Relaxed structures: CrZn3Se4

In CrZn3Se4, the spins of the Cr atoms were started parallel, alternating in sign from one plane of Cr to the next, or absent. Indices refer to the conventional cell of the ordered crystal (P-43m). The atoms, the lattice and the sizes of the moments relaxed in each state.

CrZn3Se4 (P-43m), spins ferromagnetic, relaxed in PBEsol (GPAW):
{"group": "P-43m", "cell": {"a": 5.629}, "sites": [["Cr", "1b", 0.5, 0.5, 0.5], ["Se", "4e", 0.2406, 0.2406, 0.2406], ["Zn", "3c", 0, 0.5, 0.5]]}

CrZn3Se4 (started in P-43m), spins alternating (001) planes, relaxed in PBEsol (GPAW):
{"group": "P-42m", "cell": {"a": 5.607, "c": 5.691}, "sites": [["Cr", "1b", 0.5, 0.5, 0.5], ["Se", "4n", 0.241, 0.241, 0.7588], ["Zn", "1d", 0.5, 0.5, 0], ["Zn", "2f", 0, 0.5, 0.5]]}

CrZn3Se4 (started in P-43m), spins alternating (110) planes, relaxed in PBEsol (GPAW):
{"group": "P-42m", "cell": {"a": 5.627, "c": 5.647}, "sites": [["Cr", "1b", 0.5, 0.5, 0.5], ["Se", "4n", 0.2408, 0.2408, 0.2414], ["Zn", "1d", 0.5, 0.5, 0], ["Zn", "2f", 0, 0.5, 0.5]]}

CrZn3Se4 (P-43m), spins alternating (111) planes, relaxed in PBEsol (GPAW):
{"group": "P-43m", "cell": {"a": 5.626}, "sites": [["Cr", "1b", 0.5, 0.5, 0.5], ["Se", "4e", 0.2403, 0.2403, 0.2403], ["Zn", "3c", 0, 0.5, 0.5]]}

CrZn3Se4 (P-43m), no spin, relaxed in PBEsol (GPAW):
{"group": "P-43m", "cell": {"a": 5.569}, "sites": [["Cr", "1b", 0.5, 0.5, 0.5], ["Se", "4e", 0.2413, 0.2413, 0.2413], ["Zn", "3c", 0, 0.5, 0.5]]}
